Relaxed structures from a DFT study of the reaction Ru(C2H5)Cp(CO)2* → Ru(C2H4)Cp(CO)2* + H* on Ru(0001) precovered with 10.1 H per nm²

They can include metastable forms and reference structures, such as a clean host or a free molecule. Learned potentials proposed many of the starting structures, and made any amorphous part.

A slab (H16Ru100), relaxed in rev-vdW-DF2 with the first 50 atoms held:
116
Lattice="13.5531 0 0 -6.7765 11.7373 0 0 0 25" pbc="T T F"
Ru 0 1.565 6
Ru 2.711 1.565 6
Ru 5.421 1.565 6
Ru 8.132 1.565 6
Ru 10.842 1.565 6
Ru -1.355 3.912 6
Ru 1.355 3.912 6
Ru 4.066 3.912 6
Ru 6.777 3.912 6
Ru 9.487 3.912 6
Ru -2.711 6.26 6
Ru 0 6.26 6
Ru 2.711 6.26 6
Ru 5.421 6.26 6
Ru 8.132 6.26 6
Ru -4.066 8.607 6
Ru -1.355 8.607 6
Ru 1.355 8.607 6
Ru 4.066 8.607 6
Ru 6.776 8.607 6
Ru -5.421 10.955 6
Ru -2.711 10.955 6
Ru 0 10.955 6
Ru 2.711 10.955 6
Ru 5.421 10.955 6
Ru 1.355 0.782 8.138
Ru 4.066 0.782 8.138
Ru 6.777 0.782 8.138
Ru 9.487 0.782 8.138
Ru 12.198 0.782 8.138
Ru 0 3.13 8.138
Ru 2.711 3.13 8.138
Ru 5.421 3.13 8.138
Ru 8.132 3.13 8.138
Ru 10.843 3.13 8.138
Ru -1.355 5.477 8.138
Ru 1.355 5.477 8.138
Ru 4.066 5.477 8.138
Ru 6.777 5.477 8.138
Ru 9.487 5.477 8.138
Ru -2.711 7.825 8.138
Ru 0 7.825 8.138
Ru 2.711 7.825 8.138
Ru 5.421 7.825 8.138
Ru 8.132 7.825 8.138
Ru -4.066 10.172 8.138
Ru -1.355 10.172 8.138
Ru 1.355 10.172 8.138
Ru 4.066 10.172 8.138
Ru 6.777 10.172 8.138
Ru -0.005 1.568 10.259
Ru 2.71 1.562 10.265
Ru 5.426 1.563 10.268
Ru 8.137 1.567 10.265
Ru 10.844 1.565 10.27
Ru -1.354 3.905 10.261
Ru 1.356 3.912 10.257
Ru 4.069 3.912 10.27
Ru 6.78 3.908 10.264
Ru 9.495 3.908 10.25
Ru -2.709 6.255 10.27
Ru -0.003 6.26 10.264
Ru 2.712 6.261 10.27
Ru 5.423 6.259 10.271
Ru 8.137 6.258 10.263
Ru -4.063 8.605 10.264
Ru -1.356 8.605 10.261
Ru 1.356 8.607 10.269
Ru 4.066 8.607 10.269
Ru 6.776 8.606 10.268
Ru -5.42 10.957 10.264
Ru -2.71 10.955 10.259
Ru -0.001 10.954 10.256
Ru 2.71 10.957 10.257
Ru 5.422 10.957 10.257
Ru 1.318 0.801 12.344
Ru 9.495 0.785 12.327
Ru 12.201 0.792 12.323
Ru -0.003 3.128 12.321
Ru 8.164 3.136 12.341
Ru 10.847 3.128 12.322
Ru -1.353 5.438 12.345
Ru 9.485 5.438 12.342
Ru 4.045 0.795 12.393
Ru 6.818 0.776 12.368
Ru 2.682 3.125 12.361
Ru 5.442 3.141 12.392
Ru 1.336 5.448 12.361
Ru 4.067 5.478 12.394
Ru 6.799 5.463 12.364
Ru -2.708 7.801 12.394
Ru 0.004 7.8 12.39
Ru 2.716 7.823 12.392
Ru 5.419 7.826 12.393
Ru 8.13 7.8 12.391
Ru -4.086 10.184 12.39
Ru -1.338 10.185 12.386
Ru 1.372 10.204 12.362
Ru 4.067 10.212 12.361
Ru 6.765 10.2 12.361
H 2.682 0.016 13.422
H 4.047 2.338 13.418
H 6.827 2.339 13.415
H 2.665 4.664 13.428
H 5.441 4.681 13.434
H -1.358 7.015 13.425
H 1.335 7.03 13.425
H 4.064 7.047 13.442
H 6.798 7.035 13.433
H 9.493 7.013 13.421
H -5.424 9.408 13.414
H -2.71 9.393 13.402
H 0.001 9.41 13.409
H 2.711 9.447 13.42
H 5.415 9.449 13.421
H -1.342 11.734 13.412
